Relaxed structures from a DFT study of gaseous ZrF3; name: zirconium trifluoride

They can include metastable forms and fragments. An ion may have rearranged or come apart. Learned potentials proposed many of the starting structures.

The cation of ZrF3 (3 F and 1 Zr atoms, charge +1, singlet), relaxed in ωB97X-D3(BJ):
4
pbc="F F F"
Zr 0.244 0.327 0.097
F 0.301 -0.85 1.512
F 0.918 -0.441 -1.434
F -1.462 0.964 -0.174

The anion of ZrF3 (3 F and 1 Zr atoms, charge -1, singlet), relaxed in ωB97X-D3(BJ):
4
pbc="F F F"
Zr 0.002 0.001 0.001
F -0.175 -1.105 1.599
F 1.767 0.374 -0.744
F -1.593 0.73 -0.855
